Relaxed structures from a DFT study of interstitial Cr at the Frank partial of interstitial type in Si (Fd-3m)

They can include metastable forms and reference structures, such as a clean host or a free molecule. Learned potentials proposed many of the starting structures, and made any amorphous part.

The defect in the dipole's cell (CrSi624, net moment 4 μB), relaxed in r2SCAN:
625
Lattice="20.0514 -20.3168 -0.0005 20.2121 20.3168 -0.0013 0 0 15.3992" pbc="T T T"
Si 25.358 -12.407 0.017
Si 18.649 -9.766 0.015
Si 14.129 -9.15 0
Si 20.897 -9.024 0.035
Si 14.141 -6.762 0.039
Si 25.564 6.831 0.02
Si 18.804 9.017 0.036
Si 21.052 9.77 0.014
Si 14.34 12.389 0.017
Si 25.373 -10.066 0.054
Si 27.658 -9.543 0.097
Si 27.654 -7.165 0.11
Si 20.917 -6.675 0.075
Si 29.927 -6.616 0.109
Si 23.194 -5.999 0.095
Si 16.376 -5.896 0.064
Si 29.95 -4.237 0.134
Si 23.228 -3.629 0.133
Si 16.388 -3.518 0.115
Si 11.803 -2.809 0.117
Si 18.666 -2.741 0.125
Si 21.05 2.747 0.127
Si 27.948 2.931 0.132
Si 23.332 3.529 0.122
Si 16.461 3.599 0.137
Si 23.343 5.915 0.063
Si 16.504 5.975 0.097
Si 9.782 6.551 0.128
Si 18.783 6.666 0.076
Si 12.048 7.129 0.116
Si 12.045 9.508 0.097
Si 14.328 10.046 0.055
Si 25.51 -2.942 0.157
Si 18.718 -0.369 0.189
Si 20.994 0.373 0.19
Si 14.173 2.889 0.165
Si 9.761 4.156 0.174
Si 25.466 -0.534 0.271
Si 14.18 0.469 0.277
Si 11.918 -0.296 0.423
Si 27.729 0.093 0.437
Si 8.297 -1.336 1.469
Si 31.257 1.353 1.504
Si 6.009 -1.135 1.594
Si 33.581 1.16 1.637
Si 35.82 -1.935 1.742
Si 33.704 -1.106 1.666
Si 5.948 1.125 1.652
Si 3.837 1.952 1.738
Si 37.795 1.977 1.737
Si 22.081 18.35 1.731
Si 19.732 -19.149 1.752
Si 17.558 -15.998 1.836
Si 6.385 -4.76 1.838
Si 8.505 -3.63 1.837
Si 31.188 3.698 1.829
Si 33.319 4.804 1.837
Si 22.127 16.009 1.833
Si 19.933 19.157 1.751
Si 24.118 -16.067 1.868
Si 19.753 -15.21 1.854
Si 26.444 -13.261 1.942
Si 13.094 -13.184 1.864
Si 19.753 -12.88 1.896
Si 15.276 -12.223 1.885
Si 21.987 -12.157 1.917
Si 15.281 -9.865 1.923
Si 10.821 -9.547 1.887
Si 17.508 -9.018 1.944
Si 10.861 -7.175 1.883
Si 33.329 -4.746 1.896
Si 35.618 -4.241 1.868
Si 6.363 4.732 1.896
Si 26.733 6.14 1.943
Si 28.869 7.268 1.879
Si 22.201 9.033 1.942
Si 28.895 9.635 1.881
Si 24.426 9.899 1.92
Si 17.708 12.151 1.917
Si 24.432 12.255 1.884
Si 19.941 12.883 1.895
Si 13.256 13.245 1.941
Si 26.615 13.233 1.862
Si 19.934 15.215 1.852
Si 28.744 -10.456 2.027
Si 22.007 -9.825 1.958
Si 24.282 -9.207 1.982
Si 31.008 -7.521 2.034
Si 24.299 -6.849 2.017
Si 17.523 -6.656 1.985
Si 26.58 -6.245 2.041
Si 12.985 -6.021 1.968
Si 19.784 -5.888 2.004
Si 12.972 -3.588 2.032
Si 19.817 -3.523 2.045
Si 15.234 -2.735 2.047
Si 24.502 2.751 2.049
Si 19.895 3.526 2.046
Si 26.726 3.734 2.019
Si 19.927 5.891 2.004
Si 13.116 6.198 2.044
Si 22.189 6.67 1.983
Si 15.396 6.82 2.019
Si 8.698 7.483 2.038
Si 15.416 9.183 1.983
Si 17.69 9.815 1.958
Si 10.962 10.421 2.026
Si 26.605 -3.847 2.074
Si 28.913 -3.326 2.1
Si 22.104 -2.799 2.064
Si 22.135 -0.416 2.122
Si 17.578 0.419 2.122
Si 17.606 2.795 2.065
Si 10.797 3.15 2.133
Si 13.077 3.792 2.08
Si 15.311 -0.342 2.175
Si 24.406 0.339 2.181
Cr 28.526 1.531 2.282
Si 10.879 0.715 2.424
Si 28.827 -0.998 2.529
Si 8.825 -0.068 3.332
Si 30.815 0.023 3.38
Si 5.03 -1.923 3.541
Si 32.537 -1.606 3.594
Si 2.874 -1.159 3.646
Si 36.781 1.17 3.646
Si 7.15 1.594 3.571
Si 34.621 1.943 3.558
Si 20.748 -18.347 3.68
Si 36.83 -1.144 3.666
Si 2.835 1.153 3.662
Si 18.918 18.354 3.679
Si 20.829 -16.006 3.774
Si 23.047 -15.27 3.795
Si 16.467 -15.229 3.768
Si 23.079 -12.958 3.839
Si 16.433 -12.907 3.808
Si 18.645 -12.106 3.825
Si 11.98 -10.179 3.816
Si 9.711 -6.529 3.801
Si 5.18 -4.212 3.754
Si 9.729 -4.141 3.786
Si 32.247 -3.895 3.819
Si 7.448 3.877 3.818
Si 34.51 4.236 3.756
Si 30.018 4.349 3.774
Si 30.049 6.691 3.803
Si 32.17 7.792 3.796
Si 27.745 10.267 3.814
Si 21.053 12.112 3.823
Si 27.786 12.629 3.794
Si 23.264 12.925 3.805
Si 16.616 12.957 3.838
Si 23.224 15.246 3.764
Si 16.64 15.273 3.794
Si 18.856 16.011 3.773
Si 25.359 -12.406 3.868
Si 25.374 -10.065 3.906
Si 18.648 -9.767 3.866
Si 27.66 -9.541 3.95
Si 14.137 -9.138 3.852
Si 20.894 -9.026 3.887
Si 14.146 -6.754 3.891
Si 20.915 -6.679 3.926
Si 23.191 -6.004 3.946
Si 16.379 -5.892 3.915
Si 23.344 5.915 3.91
Si 16.504 5.975 3.947
Si 18.783 6.666 3.925
Si 25.573 6.81 3.888
Si 18.805 9.017 3.886
Si 25.583 9.199 3.852
Si 12.045 9.509 3.949
Si 21.052 9.77 3.865
Si 14.328 10.047 3.906
Si 14.34 12.391 3.869
Si 27.657 -7.163 3.966
Si 29.929 -6.606 3.984
Si 29.944 -4.223 4.035
Si 23.228 -3.636 3.984
Si 16.39 -3.515 3.965
Si 25.506 -2.945 4.011
Si 11.803 -2.809 3.968
Si 18.668 -2.739 3.975
Si 18.719 -0.368 4.039
Si 20.995 0.374 4.038
Si 21.051 2.747 3.973
Si 14.173 2.889 4.014
Si 27.95 3.168 3.964
Si 23.331 3.531 3.959
Si 16.461 3.599 3.987
Si 9.761 4.156 4.024
Si 9.783 6.551 3.979
Si 12.048 7.129 3.966
Si 25.502 -0.547 4.122
Si 14.18 0.469 4.127
Si 11.918 -0.296 4.274
Si 27.775 0.069 4.276
Si 8.296 -1.335 5.319
Si 31.36 1.354 5.328
Si 6.008 -1.135 5.444
Si 33.731 -1.114 5.52
Si 5.948 1.126 5.501
Si 33.651 1.149 5.464
Si 19.731 -19.149 5.599
Si 35.84 -1.947 5.595
Si 3.836 1.952 5.587
Si 37.794 1.978 5.582
Si 22.08 18.35 5.58
Si 19.931 19.157 5.599
Si 24.118 -16.067 5.717
Si 17.559 -15.997 5.686
Si 19.755 -15.208 5.704
Si 13.091 -13.196 5.718
Si 19.755 -12.878 5.746
Si 15.273 -12.227 5.739
Si 10.816 -9.556 5.741
Si 10.859 -7.181 5.737
Si 6.385 -4.759 5.689
Si 33.331 -4.743 5.749
Si 35.623 -4.249 5.719
Si 8.504 -3.629 5.688
Si 31.184 3.667 5.666
Si 6.363 4.732 5.746
Si 33.307 4.79 5.688
Si 28.85 7.245 5.74
Si 28.889 9.618 5.743
Si 24.432 12.256 5.735
Si 19.941 12.883 5.744
Si 26.615 13.234 5.714
Si 19.934 15.214 5.701
Si 22.127 16.01 5.683
Si 26.445 -13.261 5.792
Si 21.99 -12.153 5.767
Si 15.279 -9.869 5.775
Si 22.011 -9.819 5.808
Si 24.287 -9.197 5.833
Si 17.507 -9.019 5.795
Si 17.523 -6.658 5.836
Si 12.983 -6.024 5.819
Si 26.727 6.075 5.823
Si 22.19 6.668 5.832
Si 22.202 9.031 5.793
Si 15.416 9.183 5.833
Si 17.69 9.815 5.808
Si 24.425 9.901 5.774
Si 17.707 12.152 5.766
Si 13.256 13.247 5.795
Si 28.745 -10.456 5.879
Si 31.01 -7.524 5.894
Si 24.308 -6.836 5.868
Si 26.59 -6.224 5.893
Si 19.784 -5.888 5.855
Si 26.623 -3.819 5.927
Si 12.971 -3.59 5.883
Si 19.817 -3.524 5.896
Si 22.105 -2.799 5.912
Si 15.233 -2.736 5.897
Si 24.487 2.737 5.884
Si 17.607 2.795 5.914
Si 19.897 3.526 5.895
Si 26.733 3.641 5.911
Si 13.078 3.792 5.93
Si 19.928 5.89 5.853
Si 13.116 6.197 5.894
Si 15.396 6.82 5.869
Si 8.698 7.483 5.889
Si 10.963 10.419 5.881
Si 28.907 -3.196 5.99
Si 22.136 -0.419 5.968
Si 15.311 -0.342 6.024
Si 24.406 0.334 6.013
Si 17.578 0.418 5.971
Si 10.797 3.15 5.983
Si 28.83 -0.778 6.288
Si 10.878 0.715 6.274
Si 8.823 -0.067 7.182
Si 30.856 0.077 7.196
Si 5.029 -1.922 7.391
Si 32.53 -1.589 7.438
Si 7.147 1.594 7.422
Si 34.638 1.94 7.407
Si 20.746 -18.346 7.529
Si 2.873 -1.158 7.495
Si 36.838 -1.144 7.518
Si 2.834 1.154 7.511
Si 36.794 1.169 7.5
Si 18.924 18.353 7.531
Si 20.831 -16.005 7.624
Si 23.048 -15.27 7.645
Si 16.467 -15.228 7.617
Si 5.179 -4.21 7.603
Si 9.728 -4.141 7.637
Si 29.974 4.176 7.626
Si 34.509 4.233 7.603
Si 29.997 6.569 7.649
Si 32.13 7.73 7.644
Si 27.786 12.63 7.645
Si 23.223 15.247 7.614
Si 16.643 15.268 7.646
Si 18.857 16.01 7.623
Si 23.081 -12.957 7.689
Si 16.437 -12.906 7.659
Si 25.361 -12.403 7.718
Si 18.649 -12.102 7.675
Si 11.961 -10.223 7.665
Si 18.654 -9.761 7.716
Si 14.122 -9.16 7.702
Si 20.902 -9.016 7.736
Si 14.138 -6.769 7.74
Si 9.71 -6.529 7.652
Si 32.246 -3.88 7.668
Si 7.447 3.876 7.668
Si 25.569 6.807 7.743
Si 18.805 9.017 7.735
Si 25.583 9.197 7.703
Si 21.052 9.769 7.714
Si 27.742 10.268 7.668
Si 21.053 12.11 7.673
Si 14.341 12.39 7.719
Si 23.263 12.926 7.656
Si 16.618 12.954 7.689
Si 25.376 -10.062 7.755
Si 27.661 -9.536 7.799
Si 27.658 -7.156 7.815
Si 20.926 -6.665 7.775
Si 29.925 -6.586 7.831
Si 23.206 -5.981 7.795
Si 16.373 -5.9 7.765
Si 23.248 -3.604 7.834
Si 16.387 -3.52 7.815
Si 11.802 -2.809 7.818
Si 18.665 -2.742 7.825
Si 21.052 2.745 7.822
Si 27.914 2.818 7.82
Si 23.334 3.525 7.808
Si 16.462 3.599 7.837
Si 23.342 5.91 7.76
Si 16.505 5.974 7.796
Si 9.783 6.55 7.829
Si 18.784 6.665 7.775
Si 12.049 7.127 7.817
Si 12.046 9.506 7.801
Si 14.328 10.046 7.756
Si 29.939 -4.194 7.876
Si 25.535 -2.899 7.86
Si 18.718 -0.37 7.887
Si 20.995 0.371 7.885
Si 14.174 2.888 7.864
Si 9.761 4.155 7.874
Si 25.53 -0.475 7.972
Si 14.179 0.469 7.976
Si 11.917 -0.297 8.123
Si 27.793 0.285 8.118
Si 8.295 -1.335 9.169
Si 31.378 1.351 9.185
Si 6.007 -1.134 9.294
Si 33.666 1.147 9.313
Si 35.838 -1.948 9.443
Si 33.729 -1.116 9.367
Si 5.944 1.126 9.352
Si 3.831 1.952 9.439
Si 37.8 1.978 9.437
Si 22.081 18.352 9.431
Si 19.735 -19.148 9.452
Si 17.561 -15.997 9.535
Si 6.383 -4.757 9.538
Si 8.503 -3.628 9.538
Si 31.191 3.653 9.53
Si 33.309 4.787 9.537
Si 22.126 16.012 9.531
Si 19.933 19.158 9.452
Si 24.118 -16.067 9.567
Si 19.756 -15.207 9.553
Si 26.445 -13.261 9.641
Si 13.086 -13.203 9.565
Si 19.758 -12.876 9.595
Si 15.269 -12.23 9.586
Si 21.993 -12.151 9.617
Si 15.277 -9.872 9.623
Si 10.813 -9.566 9.588
Si 17.506 -9.02 9.644
Si 10.858 -7.188 9.585
Si 33.331 -4.738 9.595
Si 35.625 -4.25 9.568
Si 6.363 4.732 9.596
Si 28.846 7.22 9.583
Si 22.201 9.029 9.643
Si 28.891 9.601 9.586
Si 24.424 9.899 9.623
Si 17.709 12.15 9.616
Si 24.43 12.255 9.585
Si 19.941 12.882 9.594
Si 26.612 13.236 9.563
Si 13.255 13.251 9.642
Si 19.935 15.214 9.551
Si 28.745 -10.455 9.727
Si 22.014 -9.816 9.658
Si 24.29 -9.192 9.681
Si 31.008 -7.517 9.737
Si 24.311 -6.829 9.716
Si 17.523 -6.659 9.685
Si 26.592 -6.215 9.741
Si 12.981 -6.029 9.668
Si 19.785 -5.887 9.703
Si 12.97 -3.593 9.732
Si 19.818 -3.523 9.745
Si 15.232 -2.738 9.746
Si 24.482 2.741 9.746
Si 19.898 3.524 9.745
Si 26.741 3.604 9.735
Si 19.927 5.889 9.703
Si 26.728 6.05 9.665
Si 13.117 6.194 9.743
Si 22.19 6.664 9.683
Si 15.396 6.819 9.718
Si 8.698 7.484 9.738
Si 15.417 9.182 9.682
Si 17.69 9.814 9.658
Si 10.962 10.424 9.728
Si 26.628 -3.807 9.776
Si 28.906 -3.167 9.829
Si 22.106 -2.795 9.762
Si 22.133 -0.418 9.819
Si 17.576 0.417 9.819
Si 17.608 2.794 9.764
Si 10.797 3.15 9.833
Si 13.078 3.79 9.78
Si 15.309 -0.344 9.873
Si 24.4 0.343 9.868
Si 28.814 -0.724 10.128
Si 10.879 0.715 10.124
Si 8.824 -0.066 11.031
Si 30.855 0.079 11.049
Si 5.029 -1.921 11.241
Si 32.528 -1.588 11.286
Si 2.873 -1.158 11.347
Si 7.148 1.594 11.27
Si 34.639 1.939 11.262
Si 20.74 -18.346 11.387
Si 36.834 -1.145 11.368
Si 2.829 1.154 11.366
Si 36.793 1.169 11.353
Si 18.921 18.353 11.381
Si 20.83 -16.005 11.473
Si 23.048 -15.27 11.494
Si 16.469 -15.228 11.465
Si 23.081 -12.957 11.538
Si 16.436 -12.906 11.505
Si 18.648 -12.102 11.523
Si 11.96 -10.224 11.513
Si 14.121 -9.161 11.55
Si 9.709 -6.532 11.498
Si 5.177 -4.208 11.453
Si 9.728 -4.143 11.484
Si 32.249 -3.879 11.517
Si 7.447 3.876 11.517
Si 29.971 4.174 11.479
Si 34.514 4.232 11.452
Si 29.995 6.567 11.498
Si 32.129 7.728 11.492
Si 25.585 9.188 11.548
Si 27.743 10.263 11.509
Si 21.052 12.111 11.523
Si 27.785 12.626 11.489
Si 23.259 12.931 11.502
Si 16.618 12.953 11.539
Si 16.644 15.268 11.495
Si 23.221 15.25 11.462
Si 18.858 16.01 11.472
Si 25.36 -12.403 11.566
Si 25.376 -10.061 11.603
Si 18.653 -9.762 11.564
Si 27.662 -9.536 11.647
Si 20.901 -9.016 11.585
Si 14.138 -6.77 11.589
Si 20.925 -6.666 11.624
Si 23.205 -5.981 11.644
Si 16.373 -5.9 11.613
Si 23.341 5.908 11.614
Si 16.504 5.973 11.646
Si 18.783 6.665 11.625
Si 25.573 6.792 11.586
Si 18.804 9.017 11.586
Si 12.047 9.503 11.645
Si 21.051 9.769 11.564
Si 14.328 10.047 11.605
Si 14.341 12.391 11.567
Si 27.658 -7.155 11.661
Si 29.924 -6.581 11.671
Si 29.941 -4.185 11.712
Si 23.246 -3.605 11.684
Si 16.386 -3.521 11.664
Si 25.533 -2.9 11.709
Si 11.802 -2.81 11.667
Si 18.664 -2.743 11.673
Si 18.715 -0.371 11.736
Si 20.99 0.371 11.735
Si 21.05 2.745 11.676
Si 27.906 2.821 11.677
Si 14.174 2.888 11.714
Si 23.332 3.525 11.668
Si 16.462 3.598 11.686
Si 9.761 4.155 11.723
Si 9.783 6.55 11.678
Si 12.049 7.125 11.664
Si 25.52 -0.477 11.823
Si 14.18 0.468 11.826
Si 11.918 -0.297 11.973
Si 27.777 0.289 11.981
Si 8.297 -1.335 13.018
Si 31.368 1.357 13.04
Si 6.009 -1.135 13.144
Si 33.722 -1.115 13.219
Si 5.948 1.126 13.201
Si 33.655 1.148 13.166
Si 19.721 -19.149 13.309
Si 35.833 -1.948 13.293
Si 3.836 1.952 13.287
Si 37.781 1.977 13.298
Si 22.079 18.351 13.282
Si 19.93 19.157 13.302
Si 24.118 -16.067 13.417
Si 17.56 -15.998 13.385
Si 19.755 -15.209 13.402
Si 13.091 -13.197 13.41
Si 19.756 -12.878 13.444
Si 15.273 -12.227 13.433
Si 10.815 -9.561 13.436
Si 10.859 -7.184 13.432
Si 6.384 -4.757 13.385
Si 33.334 -4.742 13.442
Si 35.626 -4.25 13.416
Si 8.504 -3.628 13.386
Si 31.199 3.666 13.378
Si 6.363 4.731 13.445
Si 33.316 4.793 13.384
Si 28.848 7.234 13.429
Si 28.89 9.611 13.432
Si 24.429 12.262 13.427
Si 19.94 12.883 13.445
Si 26.613 13.236 13.408
Si 19.933 15.214 13.403
Si 22.126 16.011 13.383
Si 26.445 -13.262 13.49
Si 21.99 -12.153 13.466
Si 15.279 -9.87 13.471
Si 22.012 -9.819 13.507
Si 24.288 -9.197 13.53
Si 17.507 -9.02 13.492
Si 17.522 -6.659 13.534
Si 12.982 -6.027 13.516
Si 26.73 6.059 13.518
Si 22.188 6.667 13.534
Si 22.2 9.032 13.491
Si 15.416 9.182 13.532
Si 17.69 9.815 13.508
Si 24.421 9.908 13.461
Si 17.708 12.151 13.468
Si 13.256 13.248 13.49
Si 28.745 -10.457 13.575
Si 31.01 -7.528 13.573
Si 24.308 -6.835 13.565
Si 26.59 -6.224 13.589
Si 19.784 -5.889 13.552
Si 26.624 -3.818 13.621
Si 12.971 -3.592 13.581
Si 19.814 -3.525 13.594
Si 22.101 -2.8 13.611
Si 15.233 -2.737 13.596
Si 24.482 2.736 13.607
Si 17.606 2.794 13.614
Si 19.896 3.525 13.597
Si 26.74 3.612 13.592
Si 13.078 3.792 13.629
Si 19.926 5.89 13.553
Si 13.116 6.196 13.593
Si 15.396 6.819 13.568
Si 8.698 7.483 13.587
Si 10.963 10.416 13.57
Si 28.908 -3.191 13.668
Si 22.122 -0.421 13.667
Si 15.31 -0.343 13.724
Si 24.386 0.334 13.718
Si 17.578 0.418 13.671
Si 10.797 3.15 13.683
Si 28.821 -0.757 13.968
Si 10.879 0.715 13.973
Si 8.825 -0.068 14.881
Si 30.842 0.069 14.896
Si 5.031 -1.923 15.091
Si 32.516 -1.594 15.135
Si 7.149 1.594 15.121
Si 34.596 1.939 15.133
Si 20.747 -18.347 15.231
Si 2.875 -1.159 15.196
Si 36.829 -1.144 15.218
Si 2.835 1.153 15.212
Si 36.762 1.169 15.215
Si 18.917 18.355 15.232
Si 20.829 -16.006 15.323
Si 23.047 -15.271 15.345
Si 16.469 -15.229 15.314
Si 9.71 -6.527 15.347
Si 5.18 -4.212 15.303
Si 9.729 -4.14 15.333
Si 34.511 4.237 15.303
Si 29.998 4.251 15.316
Si 30.022 6.624 15.342
Si 32.151 7.758 15.338
Si 27.786 12.634 15.337
Si 23.224 15.246 15.313
Si 16.64 15.272 15.348
Si 18.855 16.011 15.323
Si 23.078 -12.959 15.388
Si 16.434 -12.907 15.355
Si 18.646 -12.105 15.373
Si 11.97 -10.203 15.362
Si 32.252 -3.889 15.364
Si 7.448 3.877 15.367
Si 25.578 9.214 15.386
Si 27.743 10.274 15.355
Si 21.053 12.112 15.373
Si 23.264 12.925 15.353
Si 16.616 12.957 15.39
